Relaxed structures from a DFT study of iPrNH2 adsorbed on hydroxylated α-Al2O3(0001), with 15.3 bridging OH per nm²

They can include metastable forms and reference structures, such as a clean host or a free molecule. Learned potentials proposed many of the starting structures, and made any amorphous part.

The free adsorbate (C3H9N), relaxed in r2SCAN+rVV10:
13
C3H9N
C 1.323 -0.339 0.271
C -0.054 -0.121 -0.337
C -0.6 1.256 0.004
N -0.969 -1.134 0.198
H 1.708 -1.332 0.027
H 2.035 0.398 -0.104
H 1.268 -0.254 1.358
H 0.043 -0.188 -1.434
H 0.054 2.04 -0.379
H -0.685 1.365 1.087
H -1.592 1.404 -0.43
H -0.643 -2.064 -0.042
H -1.888 -1.032 -0.217

A slab (Al49C3H30NO84), relaxed in r2SCAN+rVV10 with the first 35 atoms held:
167
Lattice="12.5758 0 0 -6.2879 10.891 0 0 0 28" pbc="T T F"
Al 0.001 0 5
Al 8.085 1.556 5
Al 3.594 3.112 5
Al -0.897 4.668 5
Al 7.187 6.224 5
Al 2.696 7.78 5
Al -1.796 9.335 5
O 11.002 0.59 5.137
O 1.299 1.069 5.137
O 3.871 1.453 5.137
O 6.511 2.146 5.137
O 9.383 2.625 5.137
O -0.621 3.009 5.137
O 2.019 3.702 5.137
O 4.892 4.181 5.137
O 7.464 4.565 5.137
O -2.472 5.258 5.137
O 0.401 5.737 5.137
O 2.972 6.121 5.137
O 5.612 6.814 5.137
O -4.091 7.293 5.137
O -1.519 7.677 5.137
O 1.121 8.369 5.137
O 3.994 8.848 5.137
O 6.565 9.233 5.137
O -3.37 9.925 5.137
O -0.498 10.404 5.137
O 2.074 10.789 5.137
Al 5.391 1.038 6.002
Al 0.899 2.594 6.002
Al 8.984 4.149 6.002
Al 4.492 5.705 6.002
Al 0.001 7.261 6.002
Al -4.49 8.817 6.002
Al 3.594 10.373 6.002
Al 2.696 0.519 6.28
Al 10.78 2.075 6.281
Al 6.289 3.631 6.28
Al 1.797 5.187 6.281
Al -2.694 6.742 6.281
Al 5.39 8.298 6.282
Al 0.899 9.854 6.281
O 4.276 0.065 7.281
O 6.79 0.559 7.278
O 9.598 0.933 7.279
O -0.216 1.621 7.28
O 2.298 2.115 7.278
O 5.107 2.489 7.278
O 7.869 3.177 7.28
O 10.382 3.671 7.277
O 0.615 4.044 7.279
O 3.376 4.733 7.282
O 5.89 5.227 7.278
O 8.699 5.601 7.278
O -1.115 6.289 7.279
O 1.4 6.783 7.278
O 4.207 7.156 7.282
O 6.969 7.845 7.281
O -3.093 8.339 7.278
O -0.283 8.713 7.278
O 2.479 9.4 7.281
O 4.992 9.894 7.279
O -4.775 10.268 7.279
Al 3.595 3.11 8.148
Al 0.001 -0.001 8.151
Al 8.088 1.554 8.15
Al -0.897 4.667 8.152
Al 7.187 6.222 8.15
Al 2.694 7.778 8.155
Al -1.794 9.333 8.15
Al 5.39 1.037 8.61
Al 0.895 2.597 8.612
Al 8.982 4.15 8.61
Al 4.486 5.707 8.613
Al -0.002 7.26 8.612
Al -4.494 8.818 8.611
Al 3.591 10.371 8.613
O 8.361 0.12 9.465
O 11.186 0.477 9.469
O 1.113 0.967 9.467
O 3.872 1.676 9.461
O 6.696 2.033 9.467
O 9.196 2.52 9.466
O -0.625 3.23 9.461
O 2.204 3.587 9.473
O 4.709 4.075 9.464
O 7.463 4.789 9.462
O -2.29 5.144 9.466
O 0.21 5.63 9.458
O 2.967 6.341 9.47
O 5.795 6.701 9.47
O 8.298 7.188 9.466
O -1.522 7.902 9.462
O 1.306 8.258 9.467
O 3.807 8.743 9.47
O 6.565 9.457 9.465
O -3.187 9.814 9.468
O -0.684 10.3 9.466
Al 2.697 0.519 10.38
Al 10.779 2.075 10.385
Al 6.295 3.63 10.382
Al 1.785 5.18 10.399
Al -2.693 6.74 10.384
Al 5.391 8.298 10.388
Al 0.9 9.85 10.387
Al 12.555 0.023 10.723
Al 8.064 1.574 10.722
Al 3.581 3.13 10.714
Al -0.917 4.687 10.725
Al 7.165 6.245 10.722
Al 2.672 7.792 10.73
Al -1.82 9.354 10.721
O 6.94 0.442 11.612
H 4.831 0.595 11.643
O 9.605 1.099 11.57
O -0.419 1.549 11.626
O 2.465 2.001 11.62
H 0.321 2.181 11.623
O 5.12 2.652 11.565
O 7.665 3.097 11.628
O -2.046 3.554 11.611
H 8.421 3.709 11.648
O 0.614 4.226 11.574
O 3.192 4.654 11.624
O 6.044 5.109 11.612
H 3.936 5.282 11.631
O 8.705 5.766 11.566
O -1.327 6.213 11.622
O 1.53 6.67 11.591
H -0.568 6.821 11.643
O 4.217 7.321 11.571
O 6.765 7.766 11.63
O -2.946 8.224 11.61
O -0.279 8.882 11.569
O 2.272 9.317 11.633
O 5.146 9.781 11.614
O -4.766 10.442 11.57
O -2.216 10.879 11.628
H 7.521 8.377 11.65
H 3.026 9.931 11.653
H 7.343 0.153 12.434
H 2.903 1.671 12.41
H -1.639 3.276 12.435
H 6.454 4.818 12.43
H -2.543 7.932 12.431
H 5.549 9.489 12.435
H 9.769 1.373 12.471
H 5.302 2.91 12.467
H 0.761 4.493 12.498
H 8.88 6.023 12.471
H 1.764 6.399 12.481
H 4.38 7.579 12.477
H -0.118 9.147 12.474
H -4.599 10.708 12.473
H 2.502 4.359 13.516
H 0.999 2.534 13.686
N 1.709 4.409 14.158
H 3.312 2.221 14.578
C 1.308 3.064 14.592
H -0.703 3.721 15.029
H 1.984 4.964 14.963
C 2.445 2.28 15.243
H 2.14 1.26 15.491
C 0.107 3.176 15.517
H -0.259 2.189 15.807
H 2.771 2.767 16.167
H 0.373 3.716 16.431

A slab (Al49C3H30NO84), relaxed in r2SCAN+rVV10 with the first 35 atoms held:
167
Lattice="12.5758 0 0 -6.2879 10.891 0 0 0 28" pbc="T T F"
Al 0.001 0 5
Al 8.085 1.556 5
Al 3.594 3.112 5
Al -0.897 4.668 5
Al 7.187 6.224 5
Al 2.696 7.78 5
Al -1.796 9.335 5
O 11.002 0.59 5.137
O 1.299 1.069 5.137
O 3.871 1.453 5.137
O 6.511 2.146 5.137
O 9.383 2.625 5.137
O -0.621 3.009 5.137
O 2.019 3.702 5.137
O 4.892 4.181 5.137
O 7.464 4.565 5.137
O -2.472 5.258 5.137
O 0.401 5.737 5.137
O 2.972 6.121 5.137
O 5.612 6.814 5.137
O -4.091 7.293 5.137
O -1.519 7.677 5.137
O 1.121 8.369 5.137
O 3.994 8.848 5.137
O 6.565 9.233 5.137
O -3.37 9.925 5.137
O -0.498 10.404 5.137
O 2.074 10.789 5.137
Al 5.391 1.038 6.002
Al 0.899 2.594 6.002
Al 8.984 4.149 6.002
Al 4.492 5.705 6.002
Al 0.001 7.261 6.002
Al -4.49 8.817 6.002
Al 3.594 10.373 6.002
Al 2.696 0.519 6.28
Al 10.78 2.075 6.281
Al 6.289 3.631 6.281
Al 1.797 5.187 6.281
Al -2.694 6.743 6.281
Al 5.39 8.299 6.281
Al 0.899 9.854 6.281
O 4.274 0.066 7.279
O 6.789 0.56 7.277
O 9.598 0.933 7.28
O -0.216 1.622 7.281
O 2.297 2.115 7.279
O 5.107 2.489 7.279
O 7.869 3.177 7.282
O 10.382 3.67 7.279
O 0.615 4.045 7.28
O 3.377 4.733 7.281
O 5.891 5.227 7.279
O 8.7 5.6 7.279
O -1.114 6.287 7.279
O 1.4 6.782 7.278
O 4.208 7.156 7.28
O 6.97 7.845 7.281
O -3.093 8.339 7.277
O -0.283 8.711 7.277
O 2.479 9.401 7.28
O 4.992 9.895 7.279
O -4.775 10.269 7.279
Al 8.085 1.553 8.154
Al 3.595 3.11 8.15
Al -0.897 4.667 8.151
Al 7.188 6.222 8.15
Al 2.696 7.778 8.152
Al -1.795 9.335 8.15
Al -6.287 10.89 8.15
Al 5.388 1.037 8.61
Al 0.896 2.595 8.611
Al 8.981 4.148 8.612
Al 4.49 5.706 8.611
Al -0.003 7.263 8.611
Al -4.493 8.818 8.611
Al 3.588 10.374 8.613
O 8.358 0.119 9.466
O 11.185 0.478 9.47
O 1.112 0.965 9.467
O 3.87 1.678 9.464
O 6.693 2.034 9.469
O 9.196 2.52 9.469
O -0.622 3.234 9.465
O 2.203 3.591 9.469
O 4.706 4.077 9.467
O 7.463 4.788 9.465
O -2.288 5.145 9.47
O 0.214 5.634 9.467
O 2.973 6.344 9.465
O 5.797 6.701 9.469
O 8.297 7.188 9.466
O -1.527 7.896 9.454
O 1.308 8.254 9.467
O 3.809 8.744 9.466
O 6.565 9.457 9.464
O -3.189 9.811 9.469
O -0.689 10.298 9.454
Al 2.697 0.515 10.383
Al 10.78 2.075 10.387
Al 6.291 3.627 10.386
Al 1.799 5.188 10.383
Al -2.695 6.743 10.383
Al 5.392 8.297 10.384
Al 0.888 9.845 10.397
Al 12.554 0.021 10.721
Al 8.061 1.568 10.727
Al 3.57 3.132 10.72
Al -0.919 4.692 10.723
Al 7.165 6.243 10.721
Al 2.674 7.804 10.723
Al -1.809 9.35 10.721
O 6.922 0.446 11.593
H 4.834 0.594 11.623
O 9.606 1.099 11.57
O -0.421 1.543 11.63
O 2.448 1.999 11.613
H 0.333 2.157 11.648
O 5.109 2.661 11.577
O 7.663 3.094 11.632
O -2.041 3.557 11.614
H 8.418 3.707 11.65
O 0.623 4.214 11.569
O 3.173 4.654 11.63
O 6.045 5.109 11.615
H 3.928 5.267 11.645
O 8.706 5.768 11.569
O -1.318 6.216 11.629
O 1.559 6.665 11.621
H -0.575 6.846 11.64
O 4.217 7.322 11.568
O 6.766 7.765 11.63
O -2.941 8.223 11.612
O -0.278 8.887 11.555
O 2.279 9.324 11.631
O 5.147 9.777 11.615
H 3.025 9.946 11.642
O -4.769 10.437 11.574
O -2.217 10.881 11.62
H 7.521 8.377 11.651
H 7.221 0.127 12.447
H 2.863 1.708 12.429
H -1.632 3.264 12.432
H 6.461 4.818 12.43
H 1.994 6.356 12.42
H -2.524 7.933 12.427
H 5.563 9.483 12.429
H 9.767 1.366 12.474
H 5.262 2.966 12.471
H 0.787 4.489 12.47
H 8.87 6.047 12.47
H 4.388 7.594 12.469
H -0.116 9.115 12.492
H -4.618 10.728 12.473
H 5.499 0.856 13.857
H -2.363 9.815 13.884
N 0.245 9.31 14.299
H 1.211 9.591 14.428
H 0.205 8.316 14.497
C 5.772 0.65 14.895
C -2.086 9.585 14.917
H 6.801 0.987 15.052
H -2.181 8.506 15.077
C -0.664 10.056 15.184
H 5.126 1.235 15.552
H -2.788 10.081 15.589
H -0.424 9.878 16.244

A slab (Al49C3H30NO84), relaxed in r2SCAN+rVV10 with the first 35 atoms held:
167
Lattice="12.5758 0 0 -6.2879 10.891 0 0 0 28" pbc="T T F"
Al 0.001 0 5
Al 8.085 1.556 5
Al 3.594 3.112 5
Al -0.897 4.668 5
Al 7.187 6.224 5
Al 2.696 7.78 5
Al -1.796 9.335 5
O 11.002 0.59 5.137
O 1.299 1.069 5.137
O 3.871 1.453 5.137
O 6.511 2.146 5.137
O 9.383 2.625 5.137
O -0.621 3.009 5.137
O 2.019 3.702 5.137
O 4.892 4.181 5.137
O 7.464 4.565 5.137
O -2.472 5.258 5.137
O 0.401 5.737 5.137
O 2.972 6.121 5.137
O 5.612 6.814 5.137
O -4.091 7.293 5.137
O -1.519 7.677 5.137
O 1.121 8.369 5.137
O 3.994 8.848 5.137
O 6.565 9.233 5.137
O -3.37 9.925 5.137
O -0.498 10.404 5.137
O 2.074 10.789 5.137
Al 5.391 1.038 6.002
Al 0.899 2.594 6.002
Al 8.984 4.149 6.002
Al 4.492 5.705 6.002
Al 0.001 7.261 6.002
Al -4.49 8.817 6.002
Al 3.594 10.373 6.002
Al 2.695 0.519 6.282
Al 10.78 2.074 6.281
Al 6.289 3.631 6.28
Al 1.798 5.187 6.281
Al -2.694 6.743 6.28
Al 5.39 8.299 6.282
Al 0.899 9.854 6.28
O 4.275 0.066 7.281
O 6.788 0.56 7.278
O 9.598 0.933 7.278
O -0.215 1.621 7.281
O 2.298 2.115 7.279
O 5.106 2.489 7.279
O 7.869 3.177 7.281
O 10.383 3.671 7.278
O 0.616 4.044 7.279
O 3.377 4.732 7.28
O 5.891 5.227 7.278
O 8.7 5.6 7.278
O -1.114 6.289 7.28
O 1.399 6.783 7.277
O 4.209 7.155 7.279
O 6.97 7.845 7.282
O -3.093 8.339 7.278
O -0.284 8.713 7.278
O 2.478 9.401 7.278
O 4.993 9.895 7.278
O -4.776 10.268 7.281
Al 7.188 6.222 8.148
Al 8.087 1.554 8.15
Al 3.594 3.111 8.151
Al -0.895 4.666 8.15
Al 2.696 7.779 8.152
Al -1.796 9.334 8.15
Al -6.288 10.889 8.155
Al 5.387 1.038 8.611
Al 0.896 2.592 8.613
Al 8.983 4.149 8.61
Al 4.489 5.708 8.612
Al -0.001 7.262 8.61
Al -4.497 8.819 8.613
Al 3.591 10.372 8.612
O 8.359 0.122 9.462
O 11.187 0.479 9.467
O 1.112 0.963 9.47
O 3.87 1.678 9.465
O 6.694 2.035 9.468
O 9.197 2.521 9.466
O -0.622 3.231 9.465
O 2.203 3.589 9.469
O 4.706 4.078 9.467
O 7.465 4.788 9.461
O -2.287 5.144 9.467
O 0.213 5.632 9.466
O 2.968 6.342 9.461
O 5.798 6.699 9.473
O 8.302 7.187 9.464
O -1.52 7.901 9.462
O 1.303 8.256 9.466
O 3.803 8.742 9.458
O 6.56 9.453 9.47
O -3.187 9.813 9.47
O -0.685 10.3 9.466
Al 2.696 0.519 10.388
Al 10.781 2.071 10.387
Al 6.29 3.631 10.38
Al 1.796 5.187 10.385
Al -2.688 6.741 10.382
Al 5.379 8.292 10.399
Al 0.9 9.851 10.384
Al 12.553 0.013 10.73
Al 8.061 1.575 10.721
Al 3.572 3.135 10.723
Al -0.919 4.686 10.722
Al 7.174 6.242 10.714
Al 2.676 7.799 10.725
Al -1.818 9.357 10.722
O 6.936 0.445 11.61
O 9.602 1.103 11.569
O -0.423 1.538 11.633
O 2.451 2.002 11.614
O 5.115 2.663 11.57
O 7.665 3.099 11.628
O -2.042 3.554 11.612
H 8.424 3.707 11.643
O 0.622 4.211 11.57
O 3.174 4.66 11.626
O 6.058 5.112 11.62
H 3.914 5.292 11.624
O 8.714 5.763 11.564
O -1.318 6.209 11.628
O 1.547 6.666 11.611
H -0.562 6.821 11.648
O 4.207 7.338 11.574
O 6.785 7.766 11.624
O -2.939 8.22 11.612
H 7.529 8.393 11.631
O -0.277 8.878 11.566
O 2.267 9.325 11.622
O 5.123 9.782 11.59
H 3.025 9.932 11.642
O -4.765 10.433 11.57
O -2.218 10.878 11.63
H 4.826 0.598 11.65
H 0.331 2.152 11.653
H 7.338 0.153 12.431
H 2.854 1.71 12.435
H -1.64 3.264 12.434
H 6.494 4.784 12.411
H 1.954 6.388 12.435
H -2.529 7.93 12.43
H 9.763 1.368 12.474
H 5.282 2.928 12.473
H 0.786 4.485 12.471
H 8.896 6.021 12.467
H 4.354 7.609 12.497
H -0.103 9.134 12.471
H 5.354 9.511 12.481
H -4.603 10.691 12.477
H 6.096 7.482 13.516
H 4.591 5.659 13.686
N 5.302 7.534 14.157
H 6.899 5.344 14.584
C 4.898 6.191 14.592
H 2.887 6.855 15.021
H 5.576 8.09 14.961
C 6.032 5.406 15.248
H 5.724 4.388 15.498
C 3.693 6.306 15.512
H 3.322 5.321 15.799
H 6.357 5.896 16.171
H 3.956 6.845 16.428

A slab (Al49C3H30NO84), relaxed in r2SCAN+rVV10 with the first 35 atoms held:
167
Lattice="12.5758 0 0 -6.2879 10.891 0 0 0 28" pbc="T T F"
Al 0.001 0 5
Al 8.085 1.556 5
Al 3.594 3.112 5
Al -0.897 4.668 5
Al 7.187 6.224 5
Al 2.696 7.78 5
Al -1.796 9.335 5
O 11.002 0.59 5.137
O 1.299 1.069 5.137
O 3.871 1.453 5.137
O 6.511 2.146 5.137
O 9.383 2.625 5.137
O -0.621 3.009 5.137
O 2.019 3.702 5.137
O 4.892 4.181 5.137
O 7.464 4.565 5.137
O -2.472 5.258 5.137
O 0.401 5.737 5.137
O 2.972 6.121 5.137
O 5.612 6.814 5.137
O -4.091 7.293 5.137
O -1.519 7.677 5.137
O 1.121 8.369 5.137
O 3.994 8.848 5.137
O 6.565 9.233 5.137
O -3.37 9.925 5.137
O -0.498 10.404 5.137
O 2.074 10.789 5.137
Al 5.391 1.038 6.002
Al 0.899 2.594 6.002
Al 8.984 4.149 6.002
Al 4.492 5.705 6.002
Al 0.001 7.261 6.002
Al -4.49 8.817 6.002
Al 3.594 10.373 6.002
Al 2.696 0.519 6.281
Al 10.78 2.075 6.281
Al 6.289 3.631 6.281
Al 1.797 5.187 6.28
Al -2.695 6.742 6.281
Al 5.391 8.298 6.281
Al 0.899 9.854 6.28
O 4.275 0.065 7.28
O 6.789 0.559 7.278
O 9.598 0.932 7.279
O -0.216 1.622 7.281
O 2.297 2.116 7.278
O 5.107 2.489 7.277
O 7.869 3.177 7.28
O 10.382 3.671 7.278
O 0.615 4.045 7.279
O 3.376 4.734 7.28
O 5.89 5.228 7.278
O 8.699 5.601 7.28
O -1.114 6.289 7.281
O 1.399 6.783 7.279
O 4.208 7.156 7.28
O 6.97 7.844 7.282
O -3.092 8.338 7.279
O -0.283 8.712 7.279
O 2.479 9.4 7.28
O 4.992 9.894 7.279
O -4.774 10.268 7.279
Al 3.595 3.111 8.149
Al -0.898 4.666 8.15
Al 2.697 7.778 8.15
Al 8.086 1.555 8.152
Al 7.188 6.221 8.155
Al -1.795 9.334 8.151
Al -6.286 10.89 8.151
Al 5.389 1.038 8.611
Al 0.896 2.595 8.611
Al 8.977 4.15 8.613
Al 4.49 5.705 8.61
Al -0.003 7.263 8.611
Al -4.493 8.816 8.612
Al 3.591 10.374 8.612
O 8.361 0.12 9.464
O 11.186 0.477 9.47
O 1.111 0.965 9.465
O 3.867 1.675 9.456
O 6.694 2.033 9.466
O 9.199 2.52 9.464
O -0.621 3.233 9.465
O 2.202 3.591 9.471
O 4.702 4.076 9.461
O 7.459 4.787 9.465
O -2.288 5.146 9.468
O 0.214 5.633 9.466
O 2.972 6.343 9.466
O 5.795 6.7 9.472
O 8.297 7.187 9.468
O -1.521 7.901 9.465
O 1.305 8.258 9.468
O 3.808 8.744 9.467
O 6.565 9.456 9.465
O -3.187 9.813 9.469
O -0.684 10.299 9.466
Al 2.695 0.519 10.382
Al 10.78 2.073 10.387
Al 6.282 3.622 10.4
Al 1.795 5.184 10.382
Al -2.694 6.743 10.387
Al 5.394 8.295 10.386
Al 0.9 9.855 10.388
Al 12.554 0.02 10.722
Al 8.062 1.579 10.722
Al 3.582 3.125 10.716
Al -0.922 4.688 10.719
Al 7.164 6.236 10.729
Al 2.673 7.802 10.719
Al -1.818 9.36 10.723
O 6.937 0.443 11.605
H 4.818 0.617 11.646
O 9.604 1.098 11.568
O -0.421 1.542 11.63
O 2.449 2.002 11.606
O 5.11 2.665 11.575
O 7.668 3.099 11.624
O -2.042 3.554 11.612
H 8.418 3.717 11.643
O 0.62 4.217 11.576
O 3.179 4.66 11.629
O 6.034 5.111 11.607
H 3.932 5.278 11.607
O 8.71 5.766 11.566
O -1.319 6.21 11.629
O 1.549 6.667 11.61
H -0.569 6.828 11.647
O 4.211 7.324 11.575
O 6.765 7.762 11.632
O -2.942 8.225 11.611
H 7.52 8.374 11.65
O -0.278 8.879 11.57
O 2.273 9.32 11.63
O 5.146 9.775 11.614
O -4.767 10.438 11.57
O -2.217 10.884 11.627
H 0.334 2.154 11.652
H 3.021 9.94 11.652
H 7.32 0.174 12.443
H 2.867 1.703 12.417
H -1.639 3.264 12.433
H 6.374 4.774 12.439
H 1.957 6.388 12.433
H -2.544 7.936 12.436
H 5.56 9.488 12.432
H 9.764 1.368 12.472
H 5.217 2.962 12.495
H 0.755 4.526 12.472
H 8.879 6.009 12.476
H 4.366 7.627 12.47
H -0.11 9.146 12.472
H -4.6 10.712 12.471
H 3.929 4.239 13.591
N 4.71 3.939 14.179
H 4.02 1.381 14.254
H 2.523 2.333 14.392
H 5.194 4.788 14.457
C 3.428 2.013 14.92
C 4.222 3.23 15.367
H 3.114 1.413 15.776
H 2.498 4.469 15.777
H 5.108 2.884 15.913
C 3.394 4.115 16.296
H 3.964 4.988 16.618
H 3.075 3.571 17.189

The free adsorbate (C3H9N), relaxed in r2SCAN+rVV10:
13
C3H9N
C -1.326 0.049 0.499
C -0.128 -0.063 -0.43
C 1.006 -0.849 0.225
N 0.258 1.285 -0.861
H -2.14 0.586 0.014
H -1.682 -0.936 0.802
H -1.05 0.596 1.405
H -0.441 -0.597 -1.335
H 0.693 -1.863 0.487
H 1.332 -0.35 1.142
H 1.868 -0.925 -0.442
H 1.076 1.238 -1.458
H 0.532 1.83 -0.049
